Relaxed structures from a DFT study of TaI3 adsorbed on N-terminated ε-TaN(10-11)

They can include metastable forms and reference structures, such as a clean host or a free molecule. Learned potentials proposed many of the starting structures, and made any amorphous part.

A slab (I3N48Ta49), relaxed in rev-vdW-DF2 with the first 56 atoms held:
100
Lattice="10.7408 0 0 0 10.4199 0 0 0 25" pbc="T T F"
N 3.712 1.023 6
N 9.083 3.628 6
N 3.712 6.233 6
N 9.083 8.838 6
Ta 5.541 0 6.553
Ta 0.17 2.605 6.553
Ta 5.541 5.21 6.553
Ta 0.17 7.815 6.553
Ta 2.224 0 6.961
N 7.594 0.559 6.961
Ta 7.594 2.605 6.961
N 2.224 3.164 6.961
Ta 2.224 5.21 6.961
N 7.594 5.769 6.961
Ta 7.594 7.815 6.961
N 2.224 8.374 6.961
Ta 9.648 0 7.369
Ta 4.277 2.605 7.369
Ta 9.648 5.21 7.369
Ta 4.277 7.815 7.369
N 0.735 1.023 7.922
N 6.106 3.628 7.922
N 0.735 6.233 7.922
N 6.106 8.838 7.922
N 5.292 1.023 8.447
N 10.662 3.628 8.447
N 5.292 6.233 8.447
N 10.662 8.838 8.447
Ta 7.12 0 9
Ta 1.75 2.605 9
Ta 7.12 5.21 9
Ta 1.75 7.815 9
Ta 3.803 0 9.408
N 9.174 0.559 9.408
Ta 9.174 2.605 9.408
N 3.803 3.164 9.408
Ta 3.803 5.21 9.408
N 9.174 5.769 9.408
Ta 9.174 7.815 9.408
N 3.803 8.374 9.408
Ta 0.486 0 9.816
Ta 5.857 2.605 9.816
Ta 0.486 5.21 9.816
Ta 5.857 7.815 9.816
N 2.315 1.023 10.369
N 7.685 3.628 10.369
N 2.315 6.233 10.369
N 7.685 8.838 10.369
N 6.872 1.023 10.894
N 1.501 3.628 10.894
N 6.872 6.233 10.894
N 1.501 8.838 10.894
Ta 8.7 0 11.447
Ta 3.33 2.605 11.447
Ta 8.7 5.21 11.447
Ta 3.33 7.815 11.447
N 5.374 3.15 11.846
N 0.018 5.788 11.806
N 0.018 0.557 11.855
Ta 0.023 2.599 11.858
Ta 5.389 5.198 11.859
Ta 0.013 7.828 11.857
N 5.391 8.36 11.859
Ta 5.394 10.402 11.851
Ta 7.427 2.591 12.264
Ta 2.075 5.201 12.273
Ta 7.451 7.823 12.283
Ta 2.071 10.417 12.275
N 3.906 1.017 12.788
N 9.243 3.621 12.771
N 3.904 6.23 12.798
N 9.257 8.847 12.812
N 8.422 1.01 13.348
N 3.057 3.58 13.402
N 8.425 6.211 13.367
N 3.075 8.804 13.366
Ta 10.292 5.222 13.809
Ta 10.351 0.04 13.924
Ta 4.992 2.589 13.91
Ta 5.014 7.812 13.915
Ta 6.862 5.17 14.25
N 1.646 0.597 14.315
Ta 1.47 2.588 14.312
N 7.007 3.153 14.336
N 1.638 5.793 14.29
Ta 1.457 7.846 14.307
N 7.022 8.416 14.319
Ta 6.864 10.418 14.272
Ta 3.734 0.002 14.589
Ta 9.104 2.686 14.589
Ta 3.71 5.201 14.678
Ta 9.138 7.811 14.673
N 5.404 6.162 15.14
N 10.724 8.889 15.143
N 5.366 0.981 15.168
N 10.719 3.729 15.328
Ta 0.789 5.443 16.133
I 2.835 3.496 16.948
I 2.71 7.529 16.954
I 9.328 6.701 17.447

A slab (I3N48Ta49), relaxed in rev-vdW-DF2 with the first 56 atoms held:
100
Lattice="10.7408 0 0 0 10.4199 0 0 0 25" pbc="T T F"
N 3.712 1.023 6
N 9.083 3.628 6
N 3.712 6.233 6
N 9.083 8.838 6
Ta 5.541 0 6.553
Ta 0.17 2.605 6.553
Ta 5.541 5.21 6.553
Ta 0.17 7.815 6.553
Ta 2.224 0 6.961
N 7.594 0.559 6.961
Ta 7.594 2.605 6.961
N 2.224 3.164 6.961
Ta 2.224 5.21 6.961
N 7.594 5.769 6.961
Ta 7.594 7.815 6.961
N 2.224 8.374 6.961
Ta 9.648 0 7.369
Ta 4.277 2.605 7.369
Ta 9.648 5.21 7.369
Ta 4.277 7.815 7.369
N 0.735 1.023 7.922
N 6.106 3.628 7.922
N 0.735 6.233 7.922
N 6.106 8.838 7.922
N 5.292 1.023 8.447
N 10.662 3.628 8.447
N 5.292 6.233 8.447
N 10.662 8.838 8.447
Ta 7.12 0 9
Ta 1.75 2.605 9
Ta 7.12 5.21 9
Ta 1.75 7.815 9
Ta 3.803 0 9.408
N 9.174 0.559 9.408
Ta 9.174 2.605 9.408
N 3.803 3.164 9.408
Ta 3.803 5.21 9.408
N 9.174 5.769 9.408
Ta 9.174 7.815 9.408
N 3.803 8.374 9.408
Ta 0.486 0 9.816
Ta 5.857 2.605 9.816
Ta 0.486 5.21 9.816
Ta 5.857 7.815 9.816
N 2.315 1.023 10.369
N 7.685 3.628 10.369
N 2.315 6.233 10.369
N 7.685 8.838 10.369
N 6.872 1.023 10.894
N 1.501 3.628 10.894
N 6.872 6.233 10.894
N 1.501 8.838 10.894
Ta 8.7 0 11.447
Ta 3.33 2.605 11.447
Ta 8.7 5.21 11.447
Ta 3.33 7.815 11.447
N 0.018 0.578 11.806
N 5.374 8.359 11.846
Ta 0.013 2.618 11.857
N 5.391 3.15 11.859
Ta 5.394 5.192 11.851
N 0.018 5.767 11.855
Ta 0.024 7.808 11.858
Ta 5.389 10.407 11.858
Ta 7.451 2.613 12.283
Ta 2.071 5.207 12.275
Ta 7.427 7.801 12.264
Ta 2.075 10.411 12.273
N 3.905 1.02 12.798
N 9.257 3.637 12.812
N 3.906 6.227 12.788
N 9.243 8.831 12.771
N 8.422 6.22 13.349
N 8.425 1.001 13.367
N 3.075 3.594 13.367
N 3.057 8.79 13.401
Ta 10.293 0.013 13.809
Ta 5.015 2.603 13.915
Ta 10.351 5.251 13.924
Ta 4.992 7.799 13.91
Ta 6.863 10.38 14.249
N 1.639 0.584 14.29
Ta 1.457 2.637 14.307
N 7.022 3.206 14.319
Ta 6.864 5.208 14.272
N 1.646 5.806 14.315
Ta 1.471 7.798 14.312
N 7.007 8.363 14.336
Ta 3.734 5.212 14.589
Ta 9.105 7.897 14.589
Ta 9.138 2.601 14.673
Ta 3.711 10.41 14.678
N 5.404 0.952 15.14
N 10.723 3.68 15.143
N 5.367 6.191 15.168
N 10.72 8.939 15.329
Ta 0.792 0.234 16.133
I 2.839 8.706 16.947
I 2.711 2.326 16.953
I 9.325 1.485 17.443

A slab (I3N48Ta49), relaxed in rev-vdW-DF2 with the first 56 atoms held:
100
Lattice="10.7408 0 0 0 10.4199 0 0 0 25" pbc="T T F"
N 3.712 1.023 6
N 9.083 3.628 6
N 3.712 6.233 6
N 9.083 8.838 6
Ta 5.541 0 6.553
Ta 0.17 2.605 6.553
Ta 5.541 5.21 6.553
Ta 0.17 7.815 6.553
Ta 2.224 0 6.961
N 7.594 0.559 6.961
Ta 7.594 2.605 6.961
N 2.224 3.164 6.961
Ta 2.224 5.21 6.961
N 7.594 5.769 6.961
Ta 7.594 7.815 6.961
N 2.224 8.374 6.961
Ta 9.648 0 7.369
Ta 4.277 2.605 7.369
Ta 9.648 5.21 7.369
Ta 4.277 7.815 7.369
N 0.735 1.023 7.922
N 6.106 3.628 7.922
N 0.735 6.233 7.922
N 6.106 8.838 7.922
N 5.292 1.023 8.447
N 10.662 3.628 8.447
N 5.292 6.233 8.447
N 10.662 8.838 8.447
Ta 7.12 0 9
Ta 1.75 2.605 9
Ta 7.12 5.21 9
Ta 1.75 7.815 9
Ta 3.803 0 9.408
N 9.174 0.559 9.408
Ta 9.174 2.605 9.408
N 3.803 3.164 9.408
Ta 3.803 5.21 9.408
N 9.174 5.769 9.408
Ta 9.174 7.815 9.408
N 3.803 8.374 9.408
Ta 0.486 0 9.816
Ta 5.857 2.605 9.816
Ta 0.486 5.21 9.816
Ta 5.857 7.815 9.816
N 2.315 1.023 10.369
N 7.685 3.628 10.369
N 2.315 6.233 10.369
N 7.685 8.838 10.369
N 6.872 1.023 10.894
N 1.501 3.628 10.894
N 6.872 6.233 10.894
N 1.501 8.838 10.894
Ta 8.7 0 11.447
Ta 3.33 2.605 11.447
Ta 8.7 5.21 11.447
Ta 3.33 7.815 11.447
Ta 0.023 2.589 11.843
N 5.39 8.388 11.819
Ta 5.378 0.01 11.864
N 0.013 0.547 11.859
N 5.396 3.162 11.863
Ta 5.395 5.203 11.857
N 0.016 5.762 11.853
Ta 0.016 7.806 11.854
Ta 7.445 7.797 12.246
Ta 2.062 0.008 12.286
Ta 7.453 2.601 12.271
Ta 2.069 5.212 12.272
N 3.883 1.039 12.819
N 9.28 3.626 12.777
N 3.896 6.236 12.784
N 9.262 8.832 12.781
N 3.054 3.623 13.339
N 8.438 6.173 13.322
N 8.43 0.971 13.396
N 3.044 8.809 13.366
Ta 4.937 7.864 13.835
Ta 4.977 2.637 13.939
Ta 10.363 5.165 13.92
Ta 10.346 10.353 13.921
N 6.98 8.369 14.219
N 1.593 0.603 14.296
Ta 1.506 2.601 14.254
N 6.992 3.217 14.291
Ta 6.902 5.216 14.287
N 1.649 5.776 14.341
Ta 1.486 7.779 14.328
Ta 6.841 10.418 14.358
Ta 9.035 2.65 14.646
Ta 3.766 5.27 14.591
Ta 9.06 7.733 14.639
Ta 3.734 10.411 14.679
N 5.335 1.036 15.167
N 0.013 3.546 15.15
N 10.685 8.755 15.159
N 5.367 6.339 15.333
Ta 6.628 7.683 16.131
I 8.625 0.876 16.745
I 2.777 8.917 16.903
I 7.172 7.785 18.745

A slab (I3N48Ta49), relaxed in rev-vdW-DF2 with the first 56 atoms held:
100
Lattice="10.7408 0 0 0 10.4199 0 0 0 25" pbc="T T F"
N 3.712 1.023 6
N 9.083 3.628 6
N 3.712 6.233 6
N 9.083 8.838 6
Ta 5.541 0 6.553
Ta 0.17 2.605 6.553
Ta 5.541 5.21 6.553
Ta 0.17 7.815 6.553
Ta 2.224 0 6.961
N 7.594 0.559 6.961
Ta 7.594 2.605 6.961
N 2.224 3.164 6.961
Ta 2.224 5.21 6.961
N 7.594 5.769 6.961
Ta 7.594 7.815 6.961
N 2.224 8.374 6.961
Ta 9.648 0 7.369
Ta 4.277 2.605 7.369
Ta 9.648 5.21 7.369
Ta 4.277 7.815 7.369
N 0.735 1.023 7.922
N 6.106 3.628 7.922
N 0.735 6.233 7.922
N 6.106 8.838 7.922
N 5.292 1.023 8.447
N 10.662 3.628 8.447
N 5.292 6.233 8.447
N 10.662 8.838 8.447
Ta 7.12 0 9
Ta 1.75 2.605 9
Ta 7.12 5.21 9
Ta 1.75 7.815 9
Ta 3.803 0 9.408
N 9.174 0.559 9.408
Ta 9.174 2.605 9.408
N 3.803 3.164 9.408
Ta 3.803 5.21 9.408
N 9.174 5.769 9.408
Ta 9.174 7.815 9.408
N 3.803 8.374 9.408
Ta 0.486 0 9.816
Ta 5.857 2.605 9.816
Ta 0.486 5.21 9.816
Ta 5.857 7.815 9.816
N 2.315 1.023 10.369
N 7.685 3.628 10.369
N 2.315 6.233 10.369
N 7.685 8.838 10.369
N 6.872 1.023 10.894
N 1.501 3.628 10.894
N 6.872 6.233 10.894
N 1.501 8.838 10.894
Ta 8.7 0 11.447
Ta 3.33 2.605 11.447
Ta 8.7 5.21 11.447
Ta 3.33 7.815 11.447
Ta 0.023 2.586 11.844
N 5.394 8.393 11.823
Ta 5.384 0.015 11.863
N 0.019 0.546 11.858
N 5.383 3.16 11.854
Ta 5.393 5.205 11.861
N 0.011 5.761 11.852
Ta 0.017 7.809 11.856
Ta 2.07 0.006 12.276
Ta 7.439 2.6 12.268
Ta 2.064 5.207 12.276
Ta 7.449 7.803 12.257
N 3.881 1.036 12.81
N 9.278 3.614 12.785
N 3.884 6.241 12.778
N 9.264 8.839 12.78
N 8.418 0.988 13.334
N 3.046 3.608 13.362
N 8.437 6.163 13.374
N 3.052 8.814 13.362
Ta 4.94 7.868 13.839
Ta 4.979 2.642 13.927
Ta 10.369 5.181 13.907
Ta 10.357 10.399 13.936
N 7 8.43 14.236
N 1.607 0.599 14.291
Ta 1.479 2.593 14.256
N 7.029 3.169 14.326
Ta 6.834 5.194 14.304
N 1.646 5.797 14.341
Ta 1.484 7.805 14.324
Ta 6.859 0.064 14.369
Ta 9.082 2.596 14.587
Ta 3.774 5.281 14.58
Ta 9.063 7.767 14.63
Ta 3.724 10.412 14.668
N 5.31 1.058 15.166
N 10.735 3.571 15.155
N 10.694 8.786 15.164
N 5.336 6.333 15.36
Ta 6.621 7.723 16.083
I 8.551 5.82 16.868
I 2.793 8.96 16.939
I 7.355 10.064 17.377

A slab (I3N48Ta49), relaxed in rev-vdW-DF2 with the first 56 atoms held:
100
Lattice="10.7408 0 0 0 10.4199 0 0 0 25" pbc="T T F"
N 3.712 1.023 6
N 9.083 3.628 6
N 3.712 6.233 6
N 9.083 8.838 6
Ta 5.541 0 6.553
Ta 0.17 2.605 6.553
Ta 5.541 5.21 6.553
Ta 0.17 7.815 6.553
Ta 2.224 0 6.961
N 7.594 0.559 6.961
Ta 7.594 2.605 6.961
N 2.224 3.164 6.961
Ta 2.224 5.21 6.961
N 7.594 5.769 6.961
Ta 7.594 7.815 6.961
N 2.224 8.374 6.961
Ta 9.648 0 7.369
Ta 4.277 2.605 7.369
Ta 9.648 5.21 7.369
Ta 4.277 7.815 7.369
N 0.735 1.023 7.922
N 6.106 3.628 7.922
N 0.735 6.233 7.922
N 6.106 8.838 7.922
N 5.292 1.023 8.447
N 10.662 3.628 8.447
N 5.292 6.233 8.447
N 10.662 8.838 8.447
Ta 7.12 0 9
Ta 1.75 2.605 9
Ta 7.12 5.21 9
Ta 1.75 7.815 9
Ta 3.803 0 9.408
N 9.174 0.559 9.408
Ta 9.174 2.605 9.408
N 3.803 3.164 9.408
Ta 3.803 5.21 9.408
N 9.174 5.769 9.408
Ta 9.174 7.815 9.408
N 3.803 8.374 9.408
Ta 0.486 0 9.816
Ta 5.857 2.605 9.816
Ta 0.486 5.21 9.816
Ta 5.857 7.815 9.816
N 2.315 1.023 10.369
N 7.685 3.628 10.369
N 2.315 6.233 10.369
N 7.685 8.838 10.369
N 6.872 1.023 10.894
N 1.501 3.628 10.894
N 6.872 6.233 10.894
N 1.501 8.838 10.894
Ta 8.7 0 11.447
Ta 3.33 2.605 11.447
Ta 8.7 5.21 11.447
Ta 3.33 7.815 11.447
N 0.016 5.787 11.814
Ta 5.391 10.407 11.849
N 0.009 0.549 11.858
Ta 0.022 2.591 11.863
N 5.381 3.162 11.859
Ta 5.387 5.203 11.858
Ta 0.012 7.816 11.852
N 5.389 8.364 11.863
Ta 2.072 5.206 12.246
Ta 7.441 2.606 12.273
Ta 7.444 7.82 12.28
Ta 2.069 10.41 12.258
N 3.901 1.017 12.788
N 9.271 3.631 12.82
N 3.903 6.231 12.805
N 9.26 8.84 12.814
N 3.048 8.815 13.329
N 8.411 1.002 13.368
N 3.046 3.601 13.356
N 8.404 6.208 13.364
Ta 4.955 2.617 13.934
Ta 10.33 5.231 13.892
Ta 4.983 7.822 13.939
Ta 10.348 10.415 13.93
Ta 1.516 2.558 14.249
N 1.61 5.805 14.196
Ta 6.851 0.001 14.273
N 1.633 0.553 14.312
N 6.962 3.197 14.28
Ta 6.843 5.193 14.294
Ta 1.502 7.811 14.255
N 6.987 8.419 14.304
Ta 3.718 0.034 14.592
Ta 9.051 2.614 14.654
Ta 3.661 5.256 14.662
Ta 9.095 7.796 14.675
N 0.019 8.786 15.141
N 5.361 0.987 15.161
N 5.339 6.178 15.161
N 0.096 3.573 15.265
Ta 10.08 4.931 16.54
I 1.99 5.452 17.339
I 8.31 6.985 17.335
I 8.458 2.851 17.452
